Crystal record: FeSbTe (Pnma)

This crystal was derived from CuSbTe (Pnma; itself a constructed crystal) by replacing Cu by Fe.

How was it computed?
Our DFT code relaxed the cell in PBEsol, with our DFT code's soft PAW datasets, plane waves to 420 eV, Gaussian smearing of 0.1 eV. A copy was also relaxed with the machine-learned potential PET-OMat-S, the hybrid HISS (our DFT code) and the hybrid HSE06 (our DFT code).

Computing times, on virtual CPUs of a shared AMD EPYC server
Method | k-points | One run
PBEsol (our DFT code) | 3×7×5 | 84 s on 1 CPU
HISS (our DFT code) | 3×7×5 | 92 s on 16 CPUs
HSE06 (our DFT code) | 3×7×5 | 97 s on 16 CPUs
PET-OMat-S | n/a | under 1 s on 1 CPU
PBEsol+DMFT (w2dynamics) | 8×6×4 | not given
One run is the wall time to compute the 12-atom cell from scratch, at fixed geometry with those k-points, plus any analysis of its bands, orbitals and charges, which differs between methods. DMFT's k-points and times are for primitive cells, which can have fewer atoms, and one run covers its bands and all the iterations of its loop.

HSE06 tends to make a metal's bands too wide and its moments too large, so a GGA is often nearer to measurement. HISS is a doubly range-separated hybrid on PBE, with exact exchange only at middle range. The density of states is a broadened average over interpolated bands, and can be 20% or more from the value at the Fermi level itself. Bulk FeSbTe was computed with parallel spins. At its relaxed geometry under PBEsol, the lower of two antiparallel starts ends about 35 meV per magnetic atom lower, so the moment, gap and stability given are not the ground state's.

Where are the atoms?
Orthorhombic, Pnma (No. 62), with a = 12.994 Å, b = 4.365 Å, c = 5.704 Å
Fe 4c (0.1863, 1/4, 0.106)
Sb 4c (0.0322, 1/4, 0.348)
Te 4c (0.3299, 1/4, 0.397)

What does the calculation predict?
Property | Method and value
Formation energy (eV/atom) | PBEsol gives 0.330, PET-OMat-S gives 0.275
Spin moment per atom (μB) | PBEsol gives 0.78, HISS gives 1.00, HSE06 gives 1.00
Volume per atom (Å³) | PBEsol gives 26.96, PET-OMat-S gives 29.28
Bulk modulus (GPa) | PET-OMat-S gives 31
Density of states within 0.4 eV of E_F (states/eV per atom) | PBEsol gives 1.06

It has no band gap in PBEsol, and the states at the Fermi level are mainly Fe d. SOGGA in the program VASP has no result, as its relaxation didn't settle in 14 steps. Dynamical mean-field theory (PBEsol+DMFT in w2dynamics; U = 6.6 eV and J = 0.82 eV on Fe d; a static U of 2 eV on Sb p and 2 eV on Te p) describes the paramagnet at 600 K. Such results depend on U and J, and some true Mott insulators stay metals. The paramagnet is a bad metal, in which d electrons of Fe scatter too strongly to form quasiparticles, so it has no mass enhancement. It has unscreened d moments of up to 2.3 μB.

What is known of its stability?
At 0 K, PBEsol finds almost no stiffness against one strain. In PBEsol it is unstable against its elements.